Relaxed crystal structures

AgAsF6 (Fm-3m), relaxed in r2SCAN:
{"group": "Fm-3m", "cell": {"a": 8.34}, "sites": [["Ag", "4a", 0, 0, 0], ["As", "4b", 0.5, 0.5, 0.5], ["F", "24e", 0.291, 0, 0]]}

TiGeF6 (Fm-3m), relaxed in r2SCAN:
{"group": "Fm-3m", "cell": {"a": 8.195}, "sites": [["Ti", "4a", 0, 0, 0], ["Ge", "4b", 0.5, 0.5, 0.5], ["F", "24e", 0.2287, 0, 0]]}

AgPF6 (Fm-3m), relaxed in r2SCAN:
{"group": "Fm-3m", "cell": {"a": 8.142}, "sites": [["Ag", "4a", 0, 0, 0], ["P", "4b", 0.5, 0.5, 0.5], ["F", "24e", 0.3014, 0, 0]]}

SnF3 (Fm-3m), relaxed in r2SCAN:
{"group": "Fm-3m", "cell": {"a": 8.703}, "sites": [["Sn", "4a", 0, 0, 0], ["Sn", "4b", 0.5, 0.5, 0.5], ["F", "24e", 0.2273, 0, 0]]}
